Relaxed point defects in Ag4SiO4 (P42/n)

Each is one defect in a periodic cell, named by the atoms that it adds and removes. Nearby atoms may have rearranged, and its site needn't be the most stable one. Unless it was free, the lattice is the bulk crystal's, which may come from another functional.

One O vacancy (Ag32O31Si8, charge +1, atomic moments summing to 0.8 μB), loosely relaxed in r2SCAN:
71
Lattice="-7.4149 -7.4149 0 7.4149 -7.4149 0 0 -7.4149 9.5183" pbc="T T T"
Ag -1.093 -4.55 0.04
Ag 4.546 -8.765 0.13
Ag -4.534 -6.06 0.147
Si 0.054 -7.31 0.166
Ag 2.878 -6.081 0.166
Ag -2.912 -8.684 0.35
O -0.467 -13.555 0.902
O 0.457 -1.263 0.897
O 0.436 -8.628 1.043
O -4.248 -9.916 1.409
O 3.273 -9.86 1.423
O -3.158 -4.957 1.361
O -3.265 -12.445 1.461
Ag 0.655 -5.503 1.951
Ag 6.596 -9.81 2.133
Ag 0.853 -12.473 2.161
Ag -0.871 -9.888 2.238
Si 3.758 -11.132 2.332
Si -3.824 -11.187 2.365
Ag -2.168 -6.495 2.446
Ag -2.364 -14.026 2.595
Ag -5.064 -8.308 2.584
Ag 2.462 -8.259 2.597
O -5.168 -11.669 3.17
O 2.495 -11.633 3.249
O -2.581 -10.698 3.326
O 5.021 -10.674 3.273
O -1.215 -15.332 3.824
O -1.3 -7.855 3.793
O 1.228 -6.946 3.756
O 1.323 -14.394 3.872
Ag 1.336 -10.335 4.497
Ag -1.374 -11.967 4.55
Ag 6.128 -11.947 4.564
Ag -6.087 -10.346 4.57
Si -0.015 -7.425 4.727
Si 0.031 -14.848 4.777
Ag -4.57 -13.458 4.886
Ag -2.882 -8.729 4.95
Ag 4.543 -8.723 4.931
Ag 2.886 -13.484 5.006
O 0.449 -8.721 5.611
O 0.492 -16.113 5.726
O -0.46 -13.569 5.682
O -0.437 -6.16 5.678
O -3.289 -12.393 6.201
O 4.208 -12.34 6.212
O 3.242 -9.822 6.201
O -4.108 -9.82 6.274
Ag -6.556 -12.419 6.92
Ag 0.832 -12.411 6.911
Ag -0.819 -9.851 6.918
Ag -0.839 -17.159 6.973
Si 3.726 -11.077 7.14
Si -3.675 -11.122 7.175
Ag 5.031 -13.986 7.31
Ag 2.342 -8.252 7.313
Ag 2.361 -15.651 7.369
Ag -2.363 -13.873 7.424
O -2.438 -17.995 8.086
O 2.457 -11.578 8.057
O -4.979 -11.538 8.092
O -2.359 -10.788 8.096
O 6.147 -15.293 8.547
O -6.148 -14.361 8.564
O 1.222 -14.324 8.617
O -1.394 -14.913 8.979
Ag -1.337 -19.332 9.334
Ag 1.296 -10.302 9.296
Ag 1.275 -17.672 9.364
Si -0.009 -7.406 9.484

One Ag vacancy (Ag31O32Si8, charge -1), relaxed in r2SCAN:
71
Lattice="-7.4149 -7.4149 0 7.4149 -7.4149 0 0 -7.4149 9.5183" pbc="T T T"
Si -0.009 -14.806 0
Ag -2.914 -8.702 0.193
Ag 4.541 -8.737 0.195
Ag -4.576 -6.107 0.233
Ag 2.888 -6.109 0.199
O -0.439 -13.548 0.909
O 0.458 -8.673 0.923
O -0.471 -6.142 0.93
O 0.467 -1.266 0.91
O -3.263 -4.981 1.447
O -3.253 -12.393 1.456
O -4.184 -9.862 1.452
O 3.252 -9.861 1.46
Ag 6.594 -9.803 2.141
Ag -0.874 -9.762 2.156
Ag 0.823 -5.012 2.181
Si -3.707 -11.124 2.383
Si 3.688 -11.139 2.406
Ag -2.268 -13.979 2.528
Ag -5.046 -8.249 2.573
Ag 2.419 -8.247 2.585
Ag -2.435 -6.598 2.574
O -4.976 -11.584 3.317
O -2.44 -10.656 3.306
O 5.024 -10.671 3.265
O 2.483 -11.585 3.369
O -1.249 -15.309 3.836
O -1.285 -7.866 3.831
O 1.255 -6.952 3.806
O 1.297 -14.419 3.868
Ag 1.323 -10.302 4.508
Ag 6.109 -11.956 4.553
Ag -1.304 -11.916 4.609
Ag -6.113 -10.297 4.57
Si -0.003 -7.422 4.746
Si 0.015 -14.842 4.769
Ag -4.541 -13.528 4.938
Ag 2.867 -13.438 4.908
Ag 4.545 -8.744 4.938
Ag -2.909 -8.702 4.957
O 0.468 -8.703 5.649
O 0.441 -16.116 5.719
O -0.463 -13.579 5.7
O -0.456 -6.159 5.685
O -3.272 -12.403 6.212
O 4.187 -12.389 6.228
O -4.179 -9.865 6.2
O 3.285 -9.845 6.24
Ag 0.831 -12.431 6.93
Ag -0.812 -9.831 6.919
Ag -0.819 -17.255 6.977
Ag -6.605 -12.445 6.971
Si -3.719 -11.127 7.135
Si 3.728 -11.125 7.16
Ag 2.401 -15.623 7.3
Ag -2.41 -14.015 7.332
Ag 5.016 -14.027 7.341
Ag 2.392 -8.261 7.347
O -2.442 -10.664 8.049
O -2.432 -18.093 8.114
O -4.98 -11.573 8.078
O 2.444 -11.583 8.071
O -1.27 -15.288 8.589
O -6.145 -14.381 8.568
O 1.263 -14.355 8.589
O -1.248 -7.921 8.559
Ag -1.271 -19.396 9.32
Ag 1.334 -17.652 9.286
Ag -1.334 -11.937 9.336
Ag 1.302 -10.296 9.311
Si -0.005 -14.82 9.516

One Si vacancy (Ag32O32Si7, charge -4), loosely relaxed in r2SCAN:
71
Lattice="-7.4149 -7.4149 0 7.4149 -7.4149 0 0 -7.4149 9.5183" pbc="T T T"
Ag -2.901 -8.71 0.202
Ag 2.898 -6.136 0.182
Ag -4.41 -6.017 0.229
Ag 4.422 -8.778 0.269
O 0.534 -8.634 0.944
O -0.542 -6.197 0.936
O -0.429 -13.093 1.032
O 0.408 -1.748 0.955
O -3.292 -12.391 1.46
O -4.146 -9.857 1.453
O 3.199 -9.893 1.572
O -3.195 -4.933 1.562
Ag -5.364 -7.984 2.021
Ag 0.772 -4.955 2.15
Ag -2.128 -14.185 2.167
Ag 0.912 -12.29 2.231
Ag 6.527 -9.968 2.207
Ag -0.77 -9.886 2.155
Si -3.714 -11.117 2.38
Si 3.716 -11.123 2.506
Ag -2.496 -6.731 2.53
Ag 2.457 -8.166 2.589
O -4.97 -11.574 3.329
O -2.45 -10.662 3.321
O 4.943 -10.61 3.446
O 2.49 -11.63 3.455
O -1.242 -15.308 3.845
O -1.249 -7.891 3.808
O 1.252 -6.91 3.792
O 1.287 -14.408 3.869
Ag -1.351 -12.045 4.481
Ag -6.064 -10.206 4.501
Ag 6.238 -11.895 4.564
Ag 1.191 -10.334 4.564
Si 0.007 -7.401 4.74
Si 0.01 -14.845 4.773
Ag 4.475 -8.58 4.932
Ag 2.921 -13.644 4.959
Ag -4.609 -13.472 5.008
Ag -2.769 -8.764 5.039
O 0.489 -16.088 5.728
O -0.495 -13.59 5.7
O 0.466 -8.668 5.651
O -0.434 -6.137 5.661
O 4.225 -12.369 6.065
O 3.216 -9.911 6.06
O -3.243 -12.383 6.197
O -4.156 -9.865 6.186
Ag 0.737 -12.382 6.933
Ag -0.718 -17.321 6.96
Si 3.718 -11.138 7.006
Si -3.691 -11.116 7.137
Ag 4.87 -13.947 7.308
Ag 2.552 -8.333 7.288
Ag 2.461 -15.612 7.363
Ag -2.463 -14.064 7.363
Ag -6.796 -12.713 7.423
Ag -0.594 -9.463 7.432
O 2.48 -11.642 7.938
O -2.473 -18.052 7.956
O -4.957 -11.536 8.069
O -2.423 -10.68 8.053
O -5.647 -14.4 8.496
O -1.228 -15.378 8.578
O 5.685 -15.231 8.564
O 1.209 -14.3 8.568
Ag -1.374 -19.269 9.282
Ag 1.291 -17.721 9.323
Ag -1.274 -11.922 9.318
Ag 1.382 -10.422 9.255
Si -0.007 -14.834 9.516

One Si vacancy (Ag32O32Si7, charge -3, atomic moments summing to 1 μB), relaxed in r2SCAN:
71
Lattice="-7.4149 -7.4149 0 7.4149 -7.4149 0 0 -7.4149 9.5183" pbc="T T T"
Si -0.008 -7.419 0.002
Ag -2.878 -8.723 0.218
Ag 2.868 -6.118 0.195
Ag -4.443 -6.041 0.234
Ag 4.464 -8.745 0.281
O 0.52 -8.642 0.947
O -0.527 -6.188 0.939
O 0.426 -1.694 0.945
O -0.471 -13.141 1.056
O -3.292 -12.392 1.447
O -4.152 -9.869 1.43
O -3.212 -4.944 1.541
O 3.22 -9.878 1.551
Ag -5.351 -8.027 2.066
Ag 0.894 -12.308 2.22
Ag 6.556 -9.951 2.198
Ag -0.776 -9.873 2.17
Ag 0.779 -4.974 2.167
Ag -2.153 -14.118 2.254
Si -3.717 -11.119 2.372
Si 3.718 -11.121 2.484
Ag 2.445 -8.188 2.601
Ag -2.471 -6.693 2.554
O -4.972 -11.574 3.322
O -2.457 -10.662 3.313
O 2.481 -11.613 3.428
O 4.959 -10.625 3.418
O -1.24 -15.314 3.831
O -1.258 -7.883 3.829
O 1.255 -6.927 3.811
O 1.29 -14.409 3.864
Ag -1.349 -12.032 4.485
Ag -6.07 -10.217 4.505
Ag 6.215 -11.912 4.567
Ag 1.212 -10.326 4.571
Si 0.01 -14.847 4.765
Si 0.005 -7.407 4.758
Ag 4.493 -8.616 4.931
Ag 2.904 -13.609 4.956
Ag -4.586 -13.482 4.992
Ag -2.791 -8.765 5.027
O 0.479 -16.094 5.719
O -0.491 -13.587 5.689
O 0.459 -8.675 5.673
O -0.431 -6.139 5.681
O 4.216 -12.38 6.088
O 3.23 -9.904 6.084
O -3.244 -12.383 6.205
O -4.164 -9.867 6.19
Ag -0.759 -17.291 6.943
Ag 0.775 -12.418 6.913
Si 3.719 -11.141 7.026
Si -3.694 -11.116 7.139
Ag 4.891 -13.964 7.314
Ag -6.721 -12.68 7.342
Ag 2.539 -8.317 7.291
Ag 2.447 -15.621 7.354
Ag -2.441 -14.047 7.36
Ag -0.664 -9.486 7.377
O -2.46 -18.072 7.975
O 2.467 -11.631 7.95
O -4.952 -11.543 8.084
O -2.435 -10.671 8.065
O -5.697 -14.347 8.449
O 5.751 -15.264 8.537
O -1.24 -15.361 8.585
O 1.217 -14.318 8.57
Ag 1.37 -10.389 9.248
Ag -1.351 -19.315 9.27
Ag 1.307 -17.705 9.328
Ag -1.291 -11.932 9.321

One interstitial O atom (Ag32O33Si8, charge -2), loosely relaxed in r2SCAN:
73
Lattice="-7.4149 -7.4149 0 7.4149 -7.4149 0 0 -7.4149 9.5183" pbc="T T T"
Ag 2.998 -6.057 0.043
Ag 4.409 -8.749 0.06
Ag -2.717 -8.795 0.309
Ag -4.705 -6.029 0.305
O -0.491 -6.038 0.803
O 0.49 -1.365 0.806
O -0.784 -13.869 0.86
O 0.791 -8.361 0.855
O 0.005 -11.116 1.225
O -4.196 -9.815 1.447
O -3.221 -5.024 1.443
O -3.362 -12.364 1.582
O 3.354 -9.895 1.574
Ag 0.783 -5.025 2.085
Ag -0.782 -2.4 2.074
Ag 0.581 -12.602 2.536
Si 3.829 -11.186 2.454
Si -3.829 -11.066 2.457
Ag -0.576 -9.641 2.532
Ag -5.069 -8.174 2.522
Ag -2.341 -6.665 2.516
Ag -2.418 -13.952 2.648
Ag 2.413 -8.313 2.647
O -5.191 -11.519 3.27
O 5.192 -10.728 3.259
O 2.734 -11.681 3.52
O -2.73 -10.572 3.519
O -1.26 -15.32 3.818
O 1.221 -14.317 3.839
O -1.208 -7.933 3.83
O 1.276 -6.937 3.832
Ag 6.191 -11.993 4.59
Ag -1.319 -11.797 4.578
Ag 1.321 -10.451 4.572
Ag -6.178 -10.238 4.592
Si -0.047 -14.801 4.777
Si 0.052 -7.452 4.779
Ag 2.98 -13.562 4.94
Ag -4.534 -13.48 4.913
Ag -2.984 -8.671 4.92
Ag 4.53 -8.738 4.901
O 0.473 -16.026 5.722
O -0.55 -13.549 5.684
O 0.546 -8.705 5.69
O -0.479 -6.225 5.717
O -3.275 -12.414 6.212
O 4.261 -12.351 6.189
O -4.254 -9.871 6.194
O 3.294 -9.803 6.216
Ag 0.802 -12.345 6.836
Ag -0.803 -9.9 6.85
Ag -0.749 -17.225 7.012
Ag -6.662 -12.443 6.994
Si -3.768 -11.135 7.106
Si 3.771 -11.092 7.105
Ag 2.407 -15.601 7.329
Ag 4.997 -14.054 7.323
Ag -2.404 -14.043 7.344
Ag 2.397 -8.193 7.343
O 2.483 -11.585 7.982
O -2.495 -10.634 7.999
O -2.415 -18.056 8.076
O -5.007 -11.6 8.058
O 1.229 -14.128 8.37
O -1.238 -8.102 8.377
O -1.201 -15.305 8.602
O -6.217 -14.35 8.601
Ag -1.381 -11.888 9.238
Ag 1.376 -10.343 9.239
Ag -1.447 -19.527 9.305
Ag 1.45 -17.54 9.298
Si 0.097 -14.698 9.419
Si -0.1 -7.538 9.421

One interstitial O atom (Ag32O33Si8, charge -1, atomic moments summing to 0.9 μB), relaxed in r2SCAN:
73
Lattice="-7.4149 -7.4149 0 7.4149 -7.4149 0 0 -7.4149 9.5183" pbc="T T T"
Ag 4.411 -8.77 0.079
Ag 2.964 -6.073 0.135
Ag -2.767 -8.765 0.258
Ag -4.689 -6.058 0.271
O 0.465 -1.4 0.827
O -0.729 -13.858 0.871
O -0.464 -6.019 0.869
O -0.275 -11.086 1.05
O 0.694 -8.407 0.954
O -4.17 -9.807 1.452
O -3.271 -5.023 1.453
O -3.311 -12.357 1.561
O 3.286 -9.898 1.55
Ag 6.596 -9.833 2.114
Ag 0.833 -4.985 2.153
Si 3.764 -11.179 2.443
Si -3.749 -11.053 2.441
Ag -0.637 -9.557 2.399
Ag 0.586 -12.443 2.463
Ag -5.076 -8.185 2.522
Ag -2.367 -6.62 2.546
Ag -2.412 -13.963 2.641
Ag 2.467 -8.258 2.64
O -5.068 -11.501 3.318
O 5.103 -10.724 3.282
O -2.563 -10.545 3.426
O 2.615 -11.665 3.476
O -1.272 -15.302 3.839
O 1.208 -14.289 3.774
O -1.219 -7.895 3.82
O 1.285 -6.934 3.834
Ag 6.181 -11.972 4.591
Ag -1.372 -11.856 4.583
Ag 1.365 -10.358 4.569
Ag -6.149 -10.222 4.586
Si -0.026 -14.772 4.751
Si 0.048 -7.438 4.77
Ag 2.946 -13.566 4.909
Ag -4.519 -13.497 4.929
Ag -2.94 -8.676 4.933
Ag 4.554 -8.738 4.95
O 0.496 -15.993 5.705
O -0.5 -13.506 5.665
O 0.517 -8.718 5.665
O -0.469 -6.213 5.717
O -3.262 -12.408 6.216
O 4.238 -12.406 6.182
O -4.209 -9.856 6.191
O 3.312 -9.842 6.232
Ag 0.845 -12.38 6.885
Ag -0.794 -9.914 6.875
Ag -0.746 -17.193 6.977
Ag -6.616 -12.457 6.954
Si -3.752 -11.127 7.114
Si 3.789 -11.137 7.112
Ag 2.403 -15.616 7.338
Ag 4.996 -14.112 7.275
Ag -2.39 -14.025 7.355
Ag 2.417 -8.24 7.363
O -2.356 -18.124 8.049
O -5.016 -11.578 8.04
O 2.519 -11.615 8.024
O -2.486 -10.651 8.029
O -1.254 -8.099 8.405
O 1.259 -14.194 8.472
O -1.206 -15.278 8.63
O -6.207 -14.394 8.597
Ag -1.495 -19.675 9.234
Ag 1.401 -17.55 9.293
Ag -1.367 -11.896 9.274
Ag 1.384 -10.367 9.261
Si -0.086 -7.565 9.432
Si 0.074 -14.703 9.491

One interstitial Ag atom (Ag33O32Si8, charge +1), loosely relaxed in r2SCAN:
73
Lattice="-7.4149 -7.4149 0 7.4149 -7.4149 0 0 -7.4149 9.5183" pbc="T T T"
Si 0.036 -14.775 0.015
Si -0.06 -7.401 0.009
Ag -2.913 -8.785 0.236
Ag 4.601 -8.68 0.205
Ag -4.479 -6.053 0.219
Ag 2.406 -6.04 0.523
O -0.487 -6.12 0.937
O 0.479 -1.269 0.87
O -0.441 -13.545 0.994
O 0.511 -8.623 0.951
O -3.407 -12.473 1.534
O -4.227 -9.891 1.458
O 3.343 -9.804 1.495
O -3.19 -4.947 1.487
Ag 0.889 -12.461 2.239
Ag -0.761 -9.759 2.221
Ag 6.63 -9.761 2.195
Si -3.767 -11.135 2.414
Si 3.777 -11.093 2.415
Ag 0.626 -4.946 2.411
Ag -2.379 -13.999 2.648
Ag -5.049 -8.25 2.574
Ag -2.347 -6.578 2.612
Ag 2.474 -8.233 2.655
O -2.419 -10.688 3.238
O 2.488 -11.546 3.323
O 5.036 -10.62 3.346
O -4.994 -11.539 3.411
O -1.205 -15.282 3.849
O -1.177 -7.898 3.827
O 1.339 -6.914 3.845
O 1.324 -14.362 3.884
Ag -1.282 -11.919 4.556
Ag 6.157 -11.893 4.62
Ag 1.415 -10.278 4.625
Ag -6.114 -10.247 4.644
Si 0.034 -14.797 4.804
Ag -2.875 -8.881 4.758
Si 0.083 -7.413 4.763
Ag -4.46 -13.474 4.983
Ag 2.897 -13.442 4.978
Ag 4.589 -8.686 4.997
O -0.44 -13.513 5.701
O 0.553 -8.663 5.713
O -0.398 -6.149 5.696
O 0.469 -16.046 5.772
O 4.248 -12.314 6.129
O -3.179 -12.332 6.24
O -4.133 -9.8 6.2
O 3.356 -9.777 6.324
Ag 5.025 -14.455 6.642
Ag -0.79 -9.739 6.936
Ag -0.801 -17.236 6.988
Ag -6.52 -12.398 6.954
Ag 0.864 -12.391 6.953
Si -3.648 -11.052 7.142
Si 3.797 -11.12 7.15
Ag 2.429 -15.532 7.274
Ag -4.963 -15.603 7.413
Ag -2.377 -13.979 7.36
O -2.338 -18.227 8.138
O 2.527 -11.616 8.067
O -4.916 -11.497 8.085
O -2.387 -10.564 8.073
O -1.333 -15.329 8.639
O 6.16 -15.141 8.58
O -6.115 -14.281 8.616
O 1.174 -14.345 8.554
Ag 4.839 -13.225 8.971
Ag 1.614 -17.454 9.312
Ag -1.291 -11.894 9.327
Ag 1.345 -10.294 9.261
Ag -0.638 -18.866 9.515

One interstitial Si atom (Ag32O32Si9, charge +4), loosely relaxed in r2SCAN:
73
Lattice="-7.4149 -7.4149 0 7.4149 -7.4149 0 0 -7.4149 9.5183" pbc="T T T"
Si -3.69 -3.702 0.001
Ag 4.318 -7.972 0.149
Si -0.005 -7.426 0.075
Ag -4.328 -6.841 0.141
Ag -2.693 -9.017 0.255
Ag 2.66 -5.824 0.265
O -0.586 -13.611 0.875
O -6.813 -8.608 0.873
O 0.589 -8.645 1.001
O -0.6 -6.207 0.998
O 3.426 -9.979 1.148
O -3.388 -4.831 1.153
O -3.294 -12.398 1.507
O -4.142 -9.858 1.521
Ag 0.715 -12.473 2.155
Ag 6.733 -9.768 2.154
Ag -2.458 -6.952 2.238
Ag -0.725 -9.762 2.348
Ag 2.438 -7.922 2.271
Si 3.723 -11.114 2.427
Ag 0.711 -5.092 2.367
Si -3.712 -11.13 2.481
Ag -2.412 -13.976 2.665
Ag -5.011 -8.281 2.669
O 2.397 -11.532 3.191
O 5.041 -10.692 3.201
O -4.995 -11.58 3.384
O -2.42 -10.685 3.372
O -1.249 -15.319 3.812
O 1.26 -14.345 3.816
O -1.288 -7.868 3.836
O 1.27 -6.963 3.844
Ag 6.115 -11.976 4.538
Ag 1.302 -10.272 4.534
Ag -1.295 -11.973 4.581
Ag -6.106 -10.272 4.581
Si 0.003 -14.832 4.761
Si -0.012 -7.423 4.757
Ag 2.86 -13.531 4.942
Ag 4.56 -8.72 4.931
Ag -4.561 -13.533 4.981
Ag -2.868 -8.72 4.969
O 0.493 -16.088 5.705
O -0.484 -13.579 5.709
O 0.44 -8.703 5.671
O -0.464 -6.146 5.676
O 4.157 -12.408 6.14
O 3.257 -9.832 6.134
O -3.29 -12.456 6.331
O -4.125 -9.811 6.319
Ag -0.86 -17.238 6.848
Ag 0.862 -12.422 6.853
Si 3.705 -11.119 7.033
Si -3.703 -11.128 7.094
Ag 5.074 -14.114 7.163
Ag 2.325 -8.136 7.154
Ag 0.47 -19.795 7.258
Ag -0.486 -9.863 7.27
Ag 2.357 -15.537 7.36
Ag -2.355 -14.13 7.376
O -2.442 -18.104 8.001
O 2.434 -11.539 8
O -4.83 -11.42 8.377
O -2.561 -10.821 8.363
O -6.199 -14.228 8.507
O -1.223 -8.003 8.524
O -1.208 -15.437 8.638
O 1.204 -14.248 8.644
Ag -1.595 -19.555 9.262
Ag 1.597 -10.081 9.252
Ag 0.581 -17.919 9.354
Ag -0.554 -11.738 9.385
Si 0 -7.404 9.44

One interstitial Si atom (Ag32O32Si9, charge +2), loosely relaxed in r2SCAN:
73
Lattice="-7.4149 -7.4149 0 7.4149 -7.4149 0 0 -7.4149 9.5183" pbc="T T T"
Si -0.044 -7.175 0.014
Ag 4.473 -8.632 0.121
Ag -4.446 -6.606 0.224
Ag 2.933 -5.99 0.325
O -0.14 -8.741 0.371
Si -2.116 -6.019 0.81
O -0.437 -13.613 0.873
O 0.501 -1.317 0.853
O -2.619 -4.529 1.148
O -0.497 -6.195 1.342
O 3.301 -9.771 1.448
O -3.138 -12.301 1.509
O -4.077 -9.768 1.649
Ag 1.018 -12.557 1.963
Ag -0.622 -9.893 2.191
Ag -2.815 -7.752 2.226
Si 3.917 -11.035 2.275
Ag 0.836 -4.859 2.407
Si -3.597 -11.082 2.508
Ag 6.859 -9.709 2.535
Ag -2.342 -13.96 2.611
Ag 2.287 -8.343 2.581
Ag -5.366 -8.434 2.795
O 2.707 -11.85 2.98
O -4.842 -11.577 3.446
O -2.301 -10.613 3.391
O 5.032 -10.611 3.373
O 1.184 -7.005 3.704
O -1.335 -15.295 3.924
O 1.137 -14.315 3.931
O -1.418 -7.861 3.888
Ag 1.345 -10.592 4.384
Ag 6.144 -11.98 4.584
Ag -1.352 -11.945 4.716
Si -0.056 -7.472 4.69
Ag -6.082 -10.392 4.784
Si -0.095 -14.812 4.885
Ag -4.624 -13.568 4.915
Ag 4.404 -8.807 4.878
Ag 2.8 -13.535 4.974
Ag -2.962 -8.755 5.093
O 0.481 -8.798 5.508
O -0.389 -6.197 5.676
O 0.431 -16.07 5.798
O -0.599 -13.601 5.857
O 4.197 -12.475 6.141
O -3.369 -12.389 6.142
O 3.13 -10.009 6.07
O -4.299 -9.858 6.333
Ag -0.857 -9.857 6.74
Ag -0.908 -17.197 6.893
Ag -2.67 -14.41 6.945
Ag 0.78 -12.399 6.947
Ag -6.521 -12.495 6.989
Si 3.68 -11.212 7.031
Ag 2.224 -8.34 7.12
Si -3.729 -11.173 7.169
Ag 5.059 -14.081 7.258
Ag 2.39 -15.532 7.408
O -2.372 -10.718 7.936
O -2.464 -18.113 7.96
O 2.472 -11.652 8.037
O -4.907 -11.669 8.217
O -6.171 -14.428 8.488
O -1.269 -7.949 8.538
O 1.281 -14.18 8.751
O -1.468 -13.946 8.838
Ag 1.216 -17.678 9.153
Ag -3.042 -16.276 9.152
Ag -1.329 -19.423 9.262
Ag 1.752 -10.185 9.368
Si -0.002 -7.464 9.445
Ag -0.834 -10.792 9.491

O in place of one Ag atom (Ag31O33Si8, charge +1), loosely relaxed in r2SCAN:
72
Lattice="-7.4149 -7.4149 0 7.4149 -7.4149 0 0 -7.4149 9.5183" pbc="T T T"
Ag -2.93 -8.677 0.219
Ag -4.63 -6.072 0.207
Ag 2.864 -6.079 0.191
Ag 4.491 -8.728 0.3
O -0.29 -13.477 0.859
O 0.449 -8.64 0.912
O -0.472 -6.096 0.934
O 0.521 -1.257 0.898
O -3.284 -4.995 1.411
O 0.97 -13.041 1.479
O -3.22 -12.403 1.452
O -4.179 -9.86 1.474
O 3.194 -9.89 1.513
Ag 6.632 -9.813 2.122
Ag -0.874 -9.725 2.151
Ag 0.85 -5.028 2.207
Si 3.693 -11.172 2.423
Si -3.684 -11.128 2.393
Ag -2.372 -13.98 2.6
Ag -5.053 -8.251 2.619
Ag 2.339 -8.31 2.64
Ag -2.432 -6.604 2.553
O 5.071 -10.723 3.213
O -4.941 -11.607 3.331
O -2.399 -10.671 3.3
O 2.54 -11.63 3.449
O -1.253 -15.304 3.783
O -1.298 -7.859 3.833
O 1.26 -6.969 3.863
O 1.305 -14.443 3.957
Ag 1.332 -10.328 4.53
Ag 6.116 -11.972 4.569
Ag -1.31 -11.948 4.602
Ag -6.107 -10.322 4.568
Si -0.022 -14.876 4.785
Si -0.023 -7.44 4.773
Ag 4.542 -8.773 4.877
Ag -4.549 -13.523 5.001
Ag 2.851 -13.462 4.97
Ag -2.922 -8.693 4.958
O 0.379 -16.173 5.707
O -0.547 -13.629 5.728
O 0.425 -8.745 5.662
O -0.478 -6.185 5.727
O -3.252 -12.37 6.246
O 4.208 -12.367 6.192
O -4.198 -9.84 6.204
O 3.258 -9.847 6.172
Ag 0.809 -12.461 6.865
Ag -6.605 -12.395 6.909
Ag -0.876 -9.825 6.92
Ag -0.874 -17.245 6.999
Si 3.693 -11.113 7.115
Si -3.737 -11.088 7.157
Ag 2.358 -15.614 7.299
Ag 4.991 -14 7.336
Ag 2.427 -8.251 7.289
Ag -2.432 -13.932 7.426
O 2.395 -11.599 7.991
O -2.513 -18.048 8.11
O -5.013 -11.555 8.073
O -2.478 -10.605 8.093
O -6.16 -14.383 8.476
O -1.307 -15.248 8.607
O 1.239 -14.319 8.57
O 6.079 -15.209 8.705
Ag -1.325 -19.295 9.34
Ag 1.318 -17.635 9.3
Ag 1.35 -10.319 9.308
Ag -1.357 -11.886 9.37
Si -0.019 -14.779 9.515
Si 0.052 -7.457 9.457

O in place of one Ag atom (Ag31O33Si8, charge -1), loosely relaxed in r2SCAN:
72
Lattice="-7.4149 -7.4149 0 7.4149 -7.4149 0 0 -7.4149 9.5183" pbc="T T T"
Ag 1.189 -10.535 0.046
Si 0.016 -7.415 0.02
Ag -2.942 -8.634 0.209
Ag 2.892 -6.096 0.194
Ag 4.511 -8.745 0.255
Ag -4.588 -6.088 0.275
O -0.418 -13.485 0.801
O -0.445 -6.124 0.921
O 0.505 -1.222 0.905
O 0.472 -8.654 0.973
O 0.781 -12.646 1.258
O -4.19 -9.876 1.444
O -3.238 -12.401 1.47
O 3.241 -9.868 1.508
O -3.201 -4.952 1.472
Ag 6.647 -9.792 2.139
Ag -0.877 -9.756 2.166
Ag 0.834 -5.022 2.194
Si -3.704 -11.121 2.39
Si 3.735 -11.132 2.446
Ag -2.368 -13.977 2.614
Ag 2.371 -8.264 2.615
Ag -5.009 -8.239 2.577
Ag -2.415 -6.585 2.579
O -4.965 -11.598 3.322
O -2.442 -10.649 3.311
O 5.081 -10.638 3.278
O 2.57 -11.583 3.449
O -1.247 -15.301 3.803
O 1.309 -14.454 3.892
O -1.308 -7.855 3.86
O 1.24 -6.951 3.853
Ag 1.289 -10.332 4.507
Ag -1.292 -11.914 4.608
Ag 6.127 -11.941 4.587
Ag -6.109 -10.308 4.569
Si 0.01 -14.862 4.767
Si -0.027 -7.424 4.78
Ag 2.886 -13.465 4.905
Ag 4.529 -8.74 4.9
Ag -4.542 -13.528 4.972
Ag -2.94 -8.693 4.976
O 0.406 -16.15 5.709
O -0.487 -13.608 5.696
O 0.432 -8.722 5.665
O -0.475 -6.166 5.731
O -3.243 -12.39 6.21
O 4.188 -12.365 6.216
O -4.196 -9.872 6.219
O 3.227 -9.849 6.16
Ag 0.806 -12.469 6.91
Ag -0.855 -9.84 6.909
Ag -0.872 -17.23 6.984
Ag -6.597 -12.413 6.956
Si 3.671 -11.103 7.111
Si -3.727 -11.137 7.153
Ag 4.959 -14.035 7.325
Ag 2.43 -8.246 7.291
Ag 2.351 -15.732 7.39
Ag -2.408 -14.007 7.363
O 2.395 -11.581 8.02
O -2.537 -17.996 8.087
O -4.978 -11.599 8.08
O -2.452 -10.651 8.066
O -6.152 -14.399 8.483
O -1.248 -15.29 8.606
O 6.102 -15.272 8.645
O 1.286 -14.377 8.602
Ag -1.426 -19.334 9.257
Ag -1.336 -11.933 9.339
Ag 1.308 -10.303 9.319
Si 0.039 -7.429 9.44
